Relaxed structures from a DFT study of an O vacancy near the interface of HfO2/SiO2 on Si(110)

They can include metastable forms and reference structures, such as a clean host or a free molecule. Learned potentials proposed many of the starting structures, and made any amorphous part.

A periodic cell (H4Hf34O129Si122), relaxed in HSE06:
289
Lattice="10.8885 0 0 0 11.549 0 -0.6497 0.8591 35.8661" pbc="T T T"
Si 2.399 5.854 0.179
Si 2.548 9.859 0.25
Si 8.021 5.998 0.297
Si 1.175 7.908 0.326
Si 6.715 7.974 0.272
Si 7.904 10.039 0.341
Si 6.766 3.961 0.364
Si 6.502 0.382 0.526
Si 8.111 2.047 0.523
Si 2.59 2.137 0.475
Si 1.111 3.941 0.548
Si 1.238 0.224 0.564
Si 3.928 5.962 2.085
Si 5.307 7.906 2.189
Si 3.89 9.798 2.225
Si 5.354 4.066 2.281
Si 9.341 5.98 2.285
Si 10.723 7.918 2.289
Si 9.331 9.855 2.27
Si 5.183 0.205 2.403
Si 9.443 2.097 2.425
Si 3.933 2.178 2.383
Si 10.772 0.169 2.456
Si 10.697 4.056 2.453
Si 2.593 5.986 4.114
Si 6.642 0.184 4.242
Si 6.663 4.071 4.23
Si 8.009 5.995 4.215
Si 1.192 7.892 4.21
Si 6.619 7.892 4.165
Si 2.571 9.793 4.2
Si 7.996 9.807 4.211
Si 1.25 0.183 4.311
Si 7.987 2.118 4.26
Si 2.543 2.157 4.271
Si 1.21 4.089 4.311
Si 5.281 0.198 6.146
Si 5.288 4.062 6.134
Si 3.917 5.978 6.092
Si 9.362 5.988 6.141
Si 5.282 7.891 6.099
Si 10.742 7.893 6.149
Si 3.938 9.812 6.127
Si 9.361 9.809 6.142
Si 10.723 0.192 6.165
Si 3.937 2.135 6.155
Si 9.37 2.128 6.178
Si 10.724 4.067 6.221
Si 1.229 0.193 8.034
Si 7.99 5.984 8.043
Si 6.612 7.89 8.03
Si 6.634 0.203 8.062
Si 2.576 2.13 8.07
Si 8.003 2.129 8.104
Si 1.213 4.049 8.139
Si 6.64 4.051 8.058
Si 2.58 5.964 8.061
Si 1.231 7.902 8.059
Si 2.586 9.822 8.065
Si 7.977 9.809 8.061
Si 9.418 5.996 9.902
Si 10.703 11.727 9.877
Si 3.895 2.136 10.016
Si 9.408 2.121 10.011
Si 5.306 4.029 9.997
Si 3.916 5.933 10.024
Si -0.136 7.919 9.963
Si 5.251 7.886 9.952
Si 3.912 9.825 10.03
Si 9.355 9.817 9.97
Si 5.269 11.751 9.973
Si -0.16 4.071 10.066
Si 2.364 2.17 11.836
Si 6.855 4.023 11.79
Si 8.094 5.994 11.793
Si 6.714 7.878 11.774
Si 1.124 11.731 11.768
Si 6.673 11.764 11.844
Si 1.243 7.868 11.871
Si 8.046 9.823 11.936
Si 8.101 2.058 11.968
Si 2.54 5.938 11.974
Si 2.523 9.842 11.969
Si 1.024 4.068 12.123
Si 5.37 4.1 13.51
Si 5.155 0.437 13.593
Si 3.835 2.342 13.574
Si 5.39 8 13.667
Si 4.109 9.919 13.737
Si -0.134 11.73 13.717
Si 4.069 6.006 13.777
Si 9.284 5.988 13.799
Si -0.075 7.773 13.781
Si 9.503 9.691 13.844
Si 9.205 1.897 14.098
Si 10.44 3.982 14.15
O 1.189 0.399 14.72
H 5.872 0.715 14.838
H 8.292 6.205 14.889
O 6.356 8.312 14.959
O 3.284 2.783 15.098
O 5.623 3.958 15.18
O 0.843 7.756 15.178
O 3.502 5.479 15.266
O 8.741 9.34 15.269
O 8.242 1.457 15.388
O 3.87 9.693 15.361
O 0.248 4.201 15.654
Si 4.095 4.033 15.81
Si 7.265 9.226 15.923
O 6.819 10.783 16.086
O 0.458 10.118 16.309
Si 1.236 11.536 16.273
Si 0.939 8.598 16.544
Si 7.613 0.562 16.609
Si 3.446 9.901 16.882
O 2.705 11.339 16.909
O 0.483 1.043 17.164
Si -0.117 4.444 17.202
O 2.429 8.661 17.172
O 7.189 8.499 17.349
O 4.024 3.917 17.399
O 9.421 5.343 17.361
O 6.56 1.422 17.517
O 8.762 11.584 17.62
O -0.04 8.033 17.67
O 10.454 3.116 18.039
O 1.071 5.23 17.988
O 4.519 9.917 18.095
Si 0.604 1.938 18.517
Si 8.665 5.739 18.706
O 7.074 5.866 18.656
Si 6.552 1.809 19.096
O 8.996 7.321 19.142
Hf 6.876 7.935 19.176
Si 10.49 8.007 19.22
O 7.343 3.17 19.348
Hf 3.755 3.828 19.333
Hf 9.129 11.149 19.482
Si 1.256 5.546 19.584
O -0.195 1.019 19.72
O 5.042 2.087 19.716
O 4.799 7.925 19.678
Si 4.231 9.496 19.653
O 2.843 5.609 19.818
O 7.704 9.61 19.914
O 7.274 0.612 19.963
O 0.592 6.984 19.971
O 10.37 9.44 19.96
O 9.021 4.988 20.099
O 2.735 9.794 20.13
O 0.601 4.376 20.475
O 5.049 4.829 20.481
Hf 7.03 4.559 20.728
O 5.219 10.155 20.742
O 2.958 2.869 20.905
Hf 1.54 1.411 21.048
O 6.722 6.727 21.02
Hf 4.514 6.685 21.437
O 9.02 11.272 21.543
Hf 6.919 10.757 21.604
O 3.142 12.027 21.801
Hf 4.554 2.081 21.905
Hf 10.113 4.615 21.921
O 6.348 3.081 22.048
O 3.104 7.98 22.037
O 0.707 11.178 21.991
O 9.55 7.462 22.105
Hf 2.481 9.995 22.14
Hf 9.989 9.44 22.235
O 8.091 5.021 22.516
O 7.792 9.213 22.63
O 5.64 12.033 22.602
O 9.399 2.857 22.691
O 0.969 2.183 22.771
O 3.401 5.58 22.759
Hf 7.751 7.124 22.814
O 0.948 8.774 22.94
O 0.509 5.535 22.991
O 5.614 7.403 23.106
Hf 10.094 0.878 23.224
Hf 1.769 6.972 23.442
O 3.716 2.902 23.618
Hf 7.53 2.899 23.739
O 3.764 10.02 23.766
O 8.186 0.957 23.872
O 9.799 10.5 23.902
O 5.968 4.675 24.442
Hf 4.004 4.838 24.498
Hf 4.938 11.688 24.547
Hf 4.866 8.495 24.621
O 6.251 10.132 24.611
Hf 1.885 2.304 24.695
O 8.332 6.677 24.749
O 6.015 1.879 24.804
O 3.33 7.086 24.814
O 0.177 1.177 24.981
O 3.108 0.803 25.223
O 2.094 4.273 25.243
O 0.692 6.802 25.35
Hf 8.25 10.529 25.387
O 7.929 3.503 25.637
Hf 7.136 5.431 26.012
O 5.86 7.08 25.992
O 9.626 9.161 25.965
Hf 9.79 7.299 26.111
O 8.895 12.01 26.445
O 3.898 5.401 26.64
O 4.485 9.213 26.583
O 5.199 11.791 26.61
Hf 6.431 2.332 26.743
Hf 1.762 5.674 26.786
O 1.587 2.061 26.859
Hf -0.108 12.079 27.027
O 7.331 9.888 27.069
O 4.404 2.557 27.21
O 8.572 6.121 27.326
O 1.722 10.836 27.347
Hf 3.228 0.807 27.39
O 6.233 4.254 27.416
Hf 4.454 7.328 27.453
O 0.143 4.69 27.557
O 2.438 7.533 27.594
Hf 5.68 10.214 27.903
O -0.142 7.43 27.977
Hf 1.113 9.039 28.261
Hf 4.393 4.185 28.422
O 6.824 1.554 28.487
O -0.436 1.769 28.457
O 2.455 4.558 28.459
O -0.496 10.464 28.472
Hf 1.027 3.054 28.678
O 5.325 8.505 28.924
Hf 9.764 5.678 28.979
O 4.905 6.061 29.023
O 4.257 11.437 28.998
O 2.615 1.839 29.248
O 8.252 4.619 29.721
O 8.06 11.271 29.708
Si 9.539 10.649 29.848
Si 7.307 1.13 29.958
O 0.187 4.339 30.123
O 1.75 8.958 30.061
O 4.67 3.293 30.32
O 9.296 9.178 30.372
Hf 4.088 1.14 30.574
O 8.316 2.189 30.61
O 9.719 6.737 30.648
Hf 5.362 7.232 30.625
O 6.011 0.896 30.884
O -0.439 11.507 30.862
O 7.224 7.603 31.002
Si 8.165 3.736 31.06
Si 8.789 7.915 31.21
O 3.99 8.393 31.376
Si 2.397 8.49 31.486
O 0.433 2.323 31.647
Si 0.048 3.902 31.696
Si 5.19 4.049 31.714
O 4.848 5.599 31.694
O 6.786 3.896 31.872
O 1.789 7.051 31.908
Si -0.212 0.906 32.132
O 9.384 4.073 32.096
O 3.291 11.786 32.119
O 1.995 9.523 32.647
O 1.095 4.671 32.651
O 4.426 3.124 32.827
O 8.97 8.316 32.766
O 9.29 1.111 32.932
Si 2.284 11.031 33.134
O 0.867 11.794 33.116
Si 1.284 6.203 33.176
O -0.183 6.625 33.67
Si 9.575 7.675 34.094
Si 8.967 1.151 34.507
Si 4.361 3.073 34.454
O 2.267 6.414 34.468
O 2.749 10.929 34.696
O 8.153 2.492 34.929
O 2.82 3.078 34.939
O 8.425 6.882 34.902
H 5.166 8.801 34.946
O 8.178 11.334 34.901
O 5.042 1.704 35.006
O 5.123 4.418 34.962
O -0.631 8.829 35.002
O -0.507 1.248 35.24
H -0.484 4.625 35.278

A periodic cell (H8Hf68O259Si244, charge +2), relaxed in HSE06:
579
Lattice="10.8885 11.549 0 -10.8885 11.549 0 -0.6497 0.8591 35.8661" pbc="T T T"
Si 2.394 5.854 0.178
Si 2.397 17.398 0.179
Si -2.875 5.997 0.302
Si 1.165 7.904 0.327
Si -4.177 7.974 0.276
Si 6.712 7.973 0.274
Si -8.349 9.856 0.264
Si 2.533 9.855 0.255
Si -2.982 10.033 0.343
Si 7.902 10.037 0.34
Si -2.874 17.544 0.3
Si 1.175 19.451 0.333
Si -4.124 15.502 0.355
Si 6.762 15.509 0.367
Si -4.384 11.924 0.529
Si 6.499 11.93 0.525
Si -2.777 13.592 0.518
Si 8.107 13.597 0.526
Si -8.304 13.681 0.483
Si 2.581 13.683 0.487
Si 1.11 3.94 0.55
Si -9.658 11.771 0.569
Si 1.226 11.772 0.559
Si 1.107 15.49 0.556
Si 3.931 5.961 2.081
Si 3.929 17.509 2.086
Si -5.582 7.905 2.195
Si 5.307 7.906 2.193
Si -6.996 9.797 2.232
Si 3.888 9.796 2.226
Si -1.55 5.978 2.286
Si -0.168 7.915 2.294
Si -1.558 9.851 2.275
Si -5.533 15.613 2.276
Si 5.35 15.613 2.284
Si -1.551 17.526 2.289
Si -0.167 19.463 2.294
Si -1.558 21.401 2.27
Si -1.448 2.098 2.425
Si -5.702 11.752 2.407
Si 5.181 11.751 2.402
Si -1.449 13.645 2.425
Si -6.951 13.723 2.384
Si 3.932 13.723 2.39
Si -0.122 0.169 2.458
Si -0.193 4.056 2.454
Si -0.122 11.717 2.455
Si -0.194 15.604 2.461
Si 2.599 5.986 4.112
Si 2.596 17.535 4.116
Si -2.879 5.995 4.216
Si -4.267 7.892 4.17
Si 1.196 7.889 4.213
Si 6.623 7.893 4.168
Si -8.314 9.794 4.205
Si -2.889 9.806 4.216
Si 2.573 9.792 4.204
Si 7.999 9.808 4.21
Si -4.241 11.733 4.247
Si 6.644 11.732 4.24
Si -4.22 15.62 4.227
Si 6.663 15.619 4.232
Si -2.877 17.546 4.222
Si 1.196 19.44 4.215
Si 1.216 4.089 4.307
Si -9.633 11.734 4.307
Si 1.252 11.731 4.31
Si -8.34 13.706 4.27
Si -2.899 13.667 4.265
Si 2.545 13.704 4.279
Si 7.986 13.667 4.258
Si 1.213 15.637 4.315
Si -1.521 5.987 6.138
Si 3.928 5.979 6.089
Si -5.601 7.892 6.105
Si 5.291 7.891 6.105
Si -6.943 9.815 6.131
Si -1.519 9.808 6.147
Si 3.944 9.811 6.132
Si 5.286 11.746 6.146
Si -5.59 15.613 6.134
Si 5.29 15.61 6.138
Si -1.517 17.538 6.147
Si 3.923 17.528 6.093
Si -1.518 21.36 6.138
Si -1.512 2.13 6.17
Si -0.158 4.068 6.215
Si -0.14 7.891 6.155
Si -5.598 11.748 6.152
Si -0.159 11.739 6.169
Si 10.73 11.743 6.161
Si -6.94 13.687 6.151
Si -1.511 13.677 6.183
Si 3.941 13.683 6.164
Si -0.159 15.616 6.226
Si -0.138 19.444 6.157
Si -2.893 5.986 8.039
Si -4.268 7.893 8.035
Si 6.628 7.889 8.035
Si -9.644 11.748 8.025
Si 1.236 11.74 8.042
Si 1.226 4.056 8.128
Si 2.596 5.968 8.058
Si 1.241 7.903 8.066
Si -8.29 9.828 8.07
Si -2.899 9.81 8.068
Si 2.593 9.82 8.07
Si 7.989 9.809 8.056
Si -4.238 11.754 8.065
Si 6.645 11.751 8.058
Si -8.298 13.686 8.065
Si -2.871 13.679 8.114
Si 2.578 13.68 8.081
Si 8.01 13.681 8.092
Si -4.229 15.603 8.057
Si 1.219 15.6 8.144
Si 6.646 15.602 8.061
Si -2.877 17.534 8.056
Si 2.586 17.514 8.062
Si 1.245 19.457 8.065
Si -1.465 6.009 9.896
Si -0.17 11.728 9.892
Si -1.445 17.551 9.921
Si -0.17 23.278 9.864
Si -1.456 2.13 9.984
Si 3.939 5.935 10.019
Si -5.637 7.888 9.954
Si -0.123 7.923 9.976
Si 5.269 7.888 9.959
Si -6.959 9.835 10.034
Si -1.523 9.818 9.981
Si 3.919 9.819 10.037
Si 5.266 11.749 9.961
Si -5.597 11.757 9.978
Si -6.966 13.691 10.004
Si -1.464 13.67 10.026
Si 3.9 13.683 10.027
Si -5.549 15.582 10.001
Si 5.309 15.579 10
Si 3.922 17.483 10.023
Si -0.108 19.471 9.981
Si -1.51 21.364 9.958
Si -0.147 4.086 10.052
Si -0.138 15.617 10.084
Si -9.734 11.73 11.744
Si -2.802 6.016 11.776
Si -4.201 7.885 11.793
Si 6.726 7.885 11.79
Si 1.138 11.727 11.789
Si 6.685 11.767 11.813
Si -8.501 13.72 11.814
Si -3.98 15.573 11.791
Si 6.861 15.587 11.79
Si -2.761 17.561 11.819
Si 1.247 7.872 11.897
Si -2.857 9.814 11.934
Si 8.05 9.834 11.907
Si -4.196 11.773 11.855
Si 8.097 13.612 11.911
Si 2.407 13.701 11.883
Si 1.279 19.426 11.895
Si 2.568 5.96 11.967
Si 2.532 9.842 11.982
Si -8.329 9.852 11.985
Si -2.741 13.597 12.004
Si 2.564 17.488 11.983
Si 1.064 4.079 12.091
Si 1.066 15.608 12.136
Si -7.026 13.899 13.542
Si -5.492 15.666 13.475
Si 5.403 15.665 13.535
Si -5.7 12.001 13.613
Si 5.22 11.973 13.598
Si 3.896 13.885 13.622
Si -5.509 8.012 13.709
Si 5.413 8.048 13.692
Si 4.117 9.95 13.746
Si -0.121 11.634 13.737
Si -0.109 23.268 13.683
Si -1.609 5.988 13.771
Si 4.108 6.033 13.763
Si -0.076 7.766 13.81
Si -1.43 9.647 13.844
Si -6.772 9.947 13.788
Si -1.556 17.552 13.824
Si 4.082 17.556 13.794
Si -0.042 19.368 13.802
Si -1.38 21.25 13.79
Si -1.652 1.911 13.992
Si -0.453 3.982 14.051
Si -1.607 13.421 14.139
Si -0.403 15.533 14.154
O -9.675 11.905 14.708
O 1.207 11.6 14.761
H -2.596 6.153 14.874
H 5.983 12.08 14.856
H -4.98 12.318 14.851
H -2.544 17.758 14.921
O -4.556 8.305 15.018
O 6.373 8.449 14.978
O -7.591 14.343 15.067
O 3.338 14.317 15.146
O -5.239 15.517 15.148
O 3.522 5.495 15.245
O 0.802 7.766 15.235
O 5.66 15.528 15.21
O 0.818 19.53 15.234
O -2.159 9.303 15.295
O 3.511 17.021 15.282
O -2.083 20.908 15.261
O -7.037 9.764 15.42
O 3.969 9.856 15.403
O -2.564 12.997 15.448
O 8.289 13.08 15.358
O 0.149 4.135 15.612
O 0.291 15.783 15.665
Si -6.771 15.593 15.753
Si 4.13 15.593 15.839
Si -3.634 9.228 15.958
Si 7.363 9.228 15.964
O -4.043 10.799 16.099
Si 1.194 11.382 16.346
Si -9.61 11.65 16.282
O 7.081 10.798 16.368
O 0.391 21.864 16.541
O 0.397 10.001 16.645
Si -3.211 12.091 16.645
Si 7.636 12.286 16.593
Si 0.887 20.312 16.631
Si 0.996 8.491 16.651
Si 3.492 9.895 16.916
Si -7.438 10.003 16.944
O -8.165 11.461 16.95
O 2.639 11.265 17.05
O 0.451 12.617 17.007
Si -0.359 4.327 17.11
O 2.549 8.586 17.096
O -10.283 12.879 17.066
Si -0.089 16.032 17.199
O -1.532 5.43 17.299
O -6.814 15.477 17.345
O -3.612 19.968 17.346
O 2.378 20.364 17.257
O -3.723 8.55 17.41
O 4.057 15.496 17.431
O -1.441 16.917 17.396
O 6.542 13.045 17.503
O -4.224 12.955 17.593
O -2.079 11.514 17.657
O 8.965 12.08 17.703
O -0.095 19.667 17.718
O -1.102 3.032 17.764
O 0.248 7.735 17.845
Si -0.626 1.552 18.038
O -0.443 14.689 18.019
O 1.092 16.796 18.013
O 0.87 4.714 18.073
O -6.354 10.029 18.145
O 4.557 9.89 18.151
Si 0.462 13.42 18.379
Si -2.293 5.754 18.666
O -3.882 5.88 18.654
O -3.791 17.33 18.693
Si -2.19 17.236 18.764
O 1.922 13.813 18.979
O -1.909 7.314 19.096
Si 6.437 13.343 19.113
Hf -4.052 19.371 19.146
Hf -4.04 7.956 19.231
Si -4.222 13.318 19.173
O -1.914 18.832 19.201
Si -0.344 7.765 19.322
Hf 3.597 15.289 19.32
Hf -6.949 15.408 19.26
Si -0.446 19.561 19.267
O 7.305 14.638 19.416
O -3.459 14.695 19.43
O -0.3 1.046 19.549
Hf -1.716 10.957 19.489
Si 1.104 5.096 19.638
Hf 8.907 11.01 19.595
O -0.112 12.514 19.632
Si 1.25 17.13 19.611
O 4.787 7.854 19.681
O -6.107 8.018 19.717
Si 4.205 9.424 19.685
Si -6.579 9.622 19.722
O -5.744 13.615 19.749
O 4.934 13.63 19.706
O 2.675 5.319 19.753
O 2.835 17.204 19.848
O 7.579 9.55 19.9
O 7.079 12.047 19.905
O -1.925 4.966 20.04
O -3.098 9.548 20.013
O -3.483 12.136 20.049
O 0.576 18.561 19.995
O -0.618 20.994 20.009
O 0.371 6.51 20.084
O -0.408 9.213 20.05
O 2.702 9.739 20.119
O -8.079 9.921 20.189
O -1.821 16.495 20.151
O -8.029 14.209 20.461
O 0.632 15.912 20.46
O 4.971 16.338 20.472
O -5.818 16.456 20.502
O 0.466 3.917 20.573
Hf -3.949 4.565 20.696
O -5.521 10.241 20.764
Hf -3.833 16.089 20.789
O 5.12 10.035 20.878
O -4.242 6.727 21.02
Hf 1.585 13.02 21.029
O -4.106 18.28 21.047
Hf -9.576 13.075 21.08
O 2.954 14.523 21.105
Hf 4.381 18.209 21.369
O -1.722 11.137 21.511
O 8.885 11.303 21.512
Hf 4.609 6.735 21.559
Hf 6.779 10.722 21.719
Hf -3.867 10.889 21.798
O 3.158 12.057 21.775
Hf -6.466 13.599 21.837
Hf -0.879 4.791 21.923
O -10.345 11.252 21.935
O -7.956 12.123 21.864
O 0.769 11.248 22.021
Hf 4.528 13.695 21.979
O 6.315 14.632 22.047
Hf -0.713 15.943 21.954
O 2.983 19.537 22.007
O -1.415 7.291 22.136
O 3.165 7.999 22.069
Hf 2.5 10.024 22.133
O -4.628 14.645 22.067
Hf -8.5 10.047 22.154
O -1.285 19.1 22.192
Hf -0.913 9.294 22.262
Hf -0.934 21.066 22.313
O -2.931 5.026 22.5
O -2.724 16.53 22.516
O 5.588 12.041 22.642
O -5.422 12.079 22.58
O -3.116 20.764 22.647
O 0.854 13.848 22.688
O -1.61 14.257 22.749
O 0.928 2.198 22.839
O -1.492 3.019 22.788
O 3.445 5.583 22.755
O -3.046 9.192 22.756
O 3.311 17.146 22.764
Hf -3.055 18.642 22.835
O 0.6 5.521 22.894
Hf -3.274 7.092 22.861
O 0.961 8.736 22.885
O 0.428 17.052 22.984
O 0.9 20.412 23.008
O -5.374 7.401 23.092
O 5.69 7.403 23.169
Hf -0.79 12.33 23.157
Hf 10.015 12.541 23.336
Hf 1.801 6.96 23.441
Hf 1.677 18.532 23.424
O -2.915 12.216 23.48
O -7.243 14.462 23.554
Hf -3.46 14.331 23.717
O 3.678 14.478 23.691
O -7.239 10.031 23.757
O 3.744 10.023 23.792
O 8.11 12.629 23.834
Hf 7.476 14.563 23.762
O -1.011 10.453 23.895
O -1.169 22.161 23.939
O -4.948 16.156 24.443
O -4.748 10.118 24.507
Hf -6.066 11.677 24.535
O 5.913 16.235 24.456
Hf -6.895 16.385 24.517
Hf 3.942 16.433 24.514
Hf -6.128 8.49 24.606
O 6.235 10.157 24.6
Hf 4.884 11.715 24.592
O -2.607 6.563 24.745
Hf 4.867 8.505 24.66
Hf -9.044 13.885 24.741
Hf 1.835 13.884 24.692
O 3.357 7.068 24.814
O -4.875 13.327 24.816
O 5.957 13.452 24.831
O -2.568 18.144 24.76
O 3.229 18.644 24.799
O 0.161 12.724 24.908
O 0.101 1.272 25.047
Hf -2.719 10.43 25.244
O -7.862 12.364 25.231
O 3.05 12.369 25.216
O 2.032 15.846 25.247
O 2.091 4.29 25.26
O 0.696 6.772 25.312
O 0.627 18.345 25.338
Hf 8.184 10.515 25.455
O -3.009 14.963 25.604
O -3.027 3.526 25.691
O -1.422 9.021 25.849
O -1.363 20.659 25.911
O -5.105 7.09 25.968
Hf -3.77 16.913 26.015
O -5.026 18.596 26.005
Hf -3.831 5.436 26.07
Hf -1.123 7.2 26.085
Hf -1.15 18.807 26.132
O -2.026 11.97 26.204
O 8.852 12.025 26.448
O -6.454 9.226 26.567
O 4.491 9.2 26.594
O -5.786 11.774 26.594
O 5.128 11.775 26.63
O 3.839 16.972 26.645
O 3.892 5.391 26.655
Hf 1.749 5.686 26.816
O 1.523 13.611 26.824
Hf -4.502 13.824 26.753
Hf 6.371 13.886 26.771
Hf 1.7 17.237 26.796
Hf -0.181 12.06 26.943
O -9.336 13.628 26.895
O -3.622 9.938 26.973
O 7.285 9.905 27.129
Hf -11.05 12.112 27.076
O -6.52 14.095 27.209
O 4.347 14.102 27.246
O -2.366 6.115 27.345
O 1.665 10.828 27.311
O -2.37 17.636 27.341
O -9.231 10.851 27.368
Hf -7.715 12.35 27.42
Hf 3.156 12.359 27.396
O -4.659 15.743 27.433
Hf 4.462 7.312 27.47
Hf -6.492 7.355 27.461
O 6.166 15.798 27.466
O 0.074 16.249 27.544
O 0.125 4.704 27.564
O 2.438 7.538 27.593
O 2.38 19.103 27.595
O -0.15 7.42 27.934
Hf -5.234 10.238 27.891
Hf 5.627 10.231 27.964
O -0.194 18.98 27.983
Hf 1.087 9.032 28.256
O -0.541 13.316 28.345
Hf 1.052 20.596 28.285
O -0.558 10.456 28.407
Hf -6.508 15.72 28.436
Hf 4.317 15.746 28.444
O 2.374 16.089 28.442
O -0.48 1.803 28.493
O 2.441 4.56 28.478
O -4.099 12.964 28.453
O 6.776 13.02 28.475
O -0.569 22.025 28.466
Hf 0.937 14.586 28.646
Hf 1.009 3.066 28.719
O -5.573 8.516 28.898
O 5.299 8.501 28.943
Hf -1.16 5.668 28.996
O -6.675 11.43 29.003
O 4.17 11.434 29.007
Hf -1.179 17.212 29.005
O -5.971 17.591 29.028
O 4.831 17.63 29.027
O 2.522 13.379 29.234
O -8.302 13.386 29.268
O -2.659 4.591 29.715
O -2.862 11.207 29.727
O -2.689 16.156 29.739
Si -1.359 10.635 29.822
O 7.992 11.227 29.765
Si -1.401 22.184 29.865
Si -3.611 12.623 29.952
Si 7.245 12.648 29.969
O 0.162 4.359 30.136
O 1.724 8.95 30.053
O 0.129 15.856 30.11
O 1.706 20.512 30.072
O -6.23 14.823 30.322
O 4.598 14.854 30.328
O -1.524 9.162 30.369
O -1.588 20.696 30.359
Hf -5.545 7.247 30.622
Hf 5.351 7.21 30.646
Hf -6.826 12.675 30.593
Hf 4.01 12.702 30.58
O -2.608 13.712 30.559
O 8.259 13.712 30.599
O -1.21 6.724 30.651
O -1.199 18.263 30.672
O -0.452 11.537 30.8
O -4.903 12.415 30.883
O 5.933 12.443 30.876
O -0.479 23.05 30.857
O -3.679 7.655 30.964
O -3.681 19.158 31.015
Si -2.759 3.709 31.056
Si -2.755 15.246 31.063
Si -2.112 7.928 31.208
Si -2.114 19.457 31.228
O -6.926 8.406 31.349
O 3.963 8.366 31.364
Si 2.372 8.467 31.479
Si 2.371 20.035 31.49
O 0.409 2.318 31.615
O 0.424 13.855 31.644
Si 0.017 3.895 31.705
Si 0.022 15.429 31.695
Si -5.715 15.569 31.727
Si 5.153 15.604 31.72
O -6.043 17.122 31.7
O 4.845 17.162 31.69
O 1.763 7.025 31.89
O -4.124 15.389 31.891
O 6.747 15.427 31.856
O 1.779 18.587 31.9
O -1.54 4.046 32.09
O -7.613 11.762 32.126
O 3.241 11.78 32.115
Si -0.237 12.438 32.112
Si -11.122 12.451 32.125
O -1.533 15.576 32.093
O 1.982 9.494 32.645
O 1.069 16.214 32.631
O 1.062 4.656 32.663
O 1.974 21.057 32.66
O -1.946 8.321 32.765
O -6.491 14.644 32.827
O 4.393 14.683 32.833
O -1.927 19.877 32.774
O -1.623 12.643 32.913
O 9.277 12.669 32.93
Si -8.626 11.018 33.144
Si 2.249 11.007 33.134
O 0.82 11.742 33.09
O -10.037 11.789 33.097
Si 1.258 6.195 33.174
Si 1.265 17.744 33.171
O -0.209 6.626 33.651
O -0.202 18.17 33.656
Si -1.332 7.678 34.093
Si -1.32 19.226 34.101
O 2.246 6.416 34.458
Si -1.923 12.691 34.498
Si 8.965 12.701 34.511
Si -6.538 14.605 34.461
Si 4.349 14.623 34.465
O 2.249 17.951 34.46
O -8.161 10.929 34.701
O 2.719 10.924 34.69
O -2.48 6.882 34.898
H 5.16 8.798 34.95
O -2.706 11.326 34.903
O 8.176 11.335 34.9
O -2.735 14.032 34.924
O 8.155 14.043 34.934
O -8.077 14.619 34.944
O -2.471 18.433 34.903
H -5.728 8.8 34.951
O -0.64 8.823 35
O -5.853 13.239 35.011
O 5.037 13.254 35.005
O 2.811 14.628 34.951
O -5.766 15.952 34.95
O 5.119 15.967 34.963
O -0.628 20.374 35.005
O -0.502 1.24 35.23
O -0.499 12.795 35.213
H -0.483 4.625 35.278
H -0.487 16.174 35.284
